Relaxed structures: P63/mmc TaS2(0001) on P6/mmm ZrB2(10-11)

7 cells of TaS2(0001) on 5 of ZrB2(10-11), with [1-540] along [10-1-2]; the film is strained by +3.9% and +2.0% in the plane and −1.7% along its normal. The learned potential PET-MAD placed the film on the substrate, for up to three pairs of terminations. DFT then relaxed up to 6 Å on each side of the interface, with the rest of the substrate held and the rest of the film rigid, and the same atoms of each slab alone.

The strained slab of P63/mmc TaS2(0001) alone (28 S and 14 Ta atoms), relaxed in r2SCAN+rVV10:
42
Lattice="0 8.965 0 -7.9114 -4.4825 0 0 0 22.4" pbc="T T F"
S -7.788 -1.684 6.666
S -4.399 -1.044 6.667
S -1.007 -0.404 6.666
S -6.658 1.519 6.667
S -3.267 2.158 6.667
S -5.529 4.72 6.667
S -2.137 5.359 6.666
Ta -7.403 -3.599 8.194
Ta -6.272 -0.396 8.194
Ta -2.879 0.242 8.194
Ta -5.139 2.804 8.194
Ta -1.75 3.444 8.194
Ta -4.008 6.005 8.194
Ta -0.621 6.646 8.194
S -7.79 -1.681 9.714
S -4.4 -1.041 9.713
S -1.008 -0.401 9.714
S -6.66 1.522 9.713
S -3.269 2.161 9.713
S -5.53 4.723 9.713
S -2.139 5.362 9.714
S -5.93 -2.209 12.673
S -4.8 0.993 12.673
S -1.409 1.633 12.673
S -7.06 3.554 12.673
S -3.67 4.195 12.673
S -0.279 4.835 12.673
S -2.539 7.396 12.673
Ta -7.439 -3.482 14.185
Ta -6.309 -0.281 14.185
Ta -2.919 0.36 14.185
Ta -5.179 2.921 14.185
Ta -1.788 3.562 14.185
Ta -4.049 6.123 14.185
Ta -0.658 6.763 14.185
S -5.933 -2.205 15.713
S -4.803 0.997 15.713
S -1.412 1.637 15.713
S -7.063 3.558 15.713
S -3.673 4.199 15.713
S -0.282 4.839 15.713
S -2.543 7.401 15.713
